Relaxed structures: R-3m RbHoO2(10-11) on I-42d MgGeP2(110)

2 cells of RbHoO2(10-11) on 1 of MgGeP2(110), with [1-210] along [1-11]; the film is strained by −1.5% and −3.3% in the plane and +0.9% along its normal. The learned potential PET-MAD placed the film on the substrate, for up to three pairs of terminations. DFT then relaxed up to 6 Å on each side of the interface, with the rest of the substrate held and the rest of the film rigid, and the same atoms of each slab alone.

The interface (9 Ge, 14 Ho, 9 Mg, 28 O, 18 P and 14 Rb atoms), relaxed in r2SCAN+rVV10:
92
Lattice="6.6733 0 0 -1.7261 6.4462 0 0 0 53.76" pbc="T T F"
P 4.838 3.839 6.899
P 2.571 0.843 7.271
Mg -1.486 6.226 7.575
Ge 2.943 3.086 7.702
Mg 5.795 3.228 9.209
P 1.49 4.101 9.154
Ge 1.638 6.43 9.287
P 5.569 0.72 9.472
P 2.239 0.699 11.215
Mg 2.468 3.22 11.358
P 4.855 4.115 11.44
Ge -1.702 6.443 11.369
P 5.698 0.903 13.26
Mg 3.337 0 13.383
Ge -0.863 3.223 13.383
P 1.349 3.932 13.505
P 4.686 3.932 15.292
Mg 0 0 15.414
Ge 2.474 3.223 15.414
P 2.361 0.903 15.537
P 1.498 4.126 17.323
Ge 3.337 0 17.446
Mg -0.863 3.223 17.446
P 5.549 0.709 17.568
P 2.184 0.707 19.39
Mg 2.447 3.26 19.522
Ge 4.924 6.393 19.459
P 4.842 4.071 19.576
P 5.738 0.761 21.382
Ge 5.843 3.039 21.41
Mg 3.21 0.172 21.671
P 1.326 4.006 21.781
P 4.878 3.645 23.383
Ge 2.671 3.07 23.468
P 2.441 0.956 24.201
Mg 0.373 4.912 24.283
Rb 5.773 0.204 24.42
O 2.225 4.085 25.017
O -0.498 4.405 25.957
Ho 4.412 3.119 26.406
Ho 1.009 2.909 26.53
O 5.92 1.797 27.181
O 2.772 1.947 27.373
Rb 2.469 6.089 27.372
Rb -0.707 6.148 27.86
O 1.002 3.889 28.519
O 4.351 3.984 28.466
Ho -0.681 2.689 29.416
Ho 2.694 2.723 29.414
O 4.353 1.436 30.242
O 0.997 1.455 30.231
Rb 0.971 5.709 30.869
Rb 4.307 5.709 30.869
O -0.67 3.563 31.526
O 2.666 3.563 31.526
Ho 1.003 2.264 32.358
Ho 4.339 2.264 32.358
O 2.675 0.965 33.191
O 6.012 0.965 33.191
Rb -0.694 5.263 33.847
Rb 2.643 5.263 33.847
O 1.002 3.117 34.504
O 4.339 3.117 34.504
Ho 2.675 1.819 35.335
Ho 6.012 1.819 35.335
O 1.011 0.519 36.168
O 4.347 0.519 36.168
Rb 0.979 4.817 36.824
Rb 4.315 4.817 36.824
O -0.662 2.671 37.481
O 2.674 2.671 37.481
Ho 1.011 1.373 38.312
Ho 4.347 1.373 38.312
O 2.683 0.073 39.145
O 6.02 0.073 39.145
Rb -0.686 4.372 39.801
Rb 2.651 4.372 39.801
O 1.007 2.191 40.455
O 4.344 2.187 40.464
Ho 2.668 0.931 41.302
Ho 6.021 0.927 41.298
O 2.616 6.066 42.131
O -0.713 6.042 42.154
Rb 4.324 3.86 43.036
Rb 0.976 3.86 43.099
O 6.034 1.706 43.442
O 2.641 1.725 43.453
Ho 1.001 0.317 44.25
Ho 4.343 0.418 44.178
O 4.224 5.739 45.139
O 1.001 5.79 45.186
Rb 2.612 4.47 46.806

The strained slab of R-3m RbHoO2(10-11) alone (14 Ho, 28 O and 14 Rb atoms), relaxed in r2SCAN+rVV10:
56
Lattice="6.6733 0 0 -1.7261 6.4462 0 0 0 36" pbc="T T F"
Rb 4.323 5.84 6.872
O -0.735 4.284 8.245
O 2.72 4.324 8.288
Ho 0.994 3.303 9.148
Ho 4.324 3.189 9.215
O 2.632 1.908 9.931
O 6.029 1.881 9.902
Rb -0.703 6.208 10.332
Rb 2.614 6.201 10.372
O 0.981 4.002 11.209
O 4.33 3.978 11.23
Ho -0.672 2.677 12.059
Ho 2.649 2.683 12.061
O 0.99 1.427 12.884
O 4.327 1.43 12.875
Rb 0.955 5.683 13.527
Rb 4.292 5.683 13.527
O -0.686 3.537 14.184
O 2.651 3.537 14.184
Ho 0.987 2.238 15.016
Ho 4.324 2.238 15.016
O 2.66 0.939 15.848
O 5.996 0.939 15.848
Rb -0.709 5.237 16.504
Rb 2.628 5.237 16.504
O 0.987 3.091 17.161
O 4.323 3.091 17.161
Ho 2.66 1.792 17.993
Ho 5.996 1.792 17.993
O 0.995 0.493 18.826
O 4.332 0.493 18.826
Rb 0.963 4.791 19.482
Rb 4.3 4.791 19.482
O -0.678 2.645 20.138
O 2.659 2.645 20.138
Ho 0.995 1.347 20.97
Ho 4.332 1.347 20.97
O 2.668 0.047 21.803
O 6.004 0.047 21.803
Rb -0.701 4.345 22.459
Rb 2.636 4.345 22.459
O 0.991 2.165 23.113
O 4.329 2.161 23.122
Ho 2.653 0.904 23.96
Ho 6.006 0.9 23.956
O -0.729 6.016 24.812
O 2.601 6.04 24.789
Rb 4.308 3.834 25.694
Rb 0.961 3.833 25.757
O 2.626 1.698 26.111
O 6.019 1.68 26.099
Ho 4.328 0.392 26.836
Ho 0.985 0.29 26.908
O 4.209 5.713 27.797
O 0.985 5.763 27.844
Rb 2.596 4.443 29.464
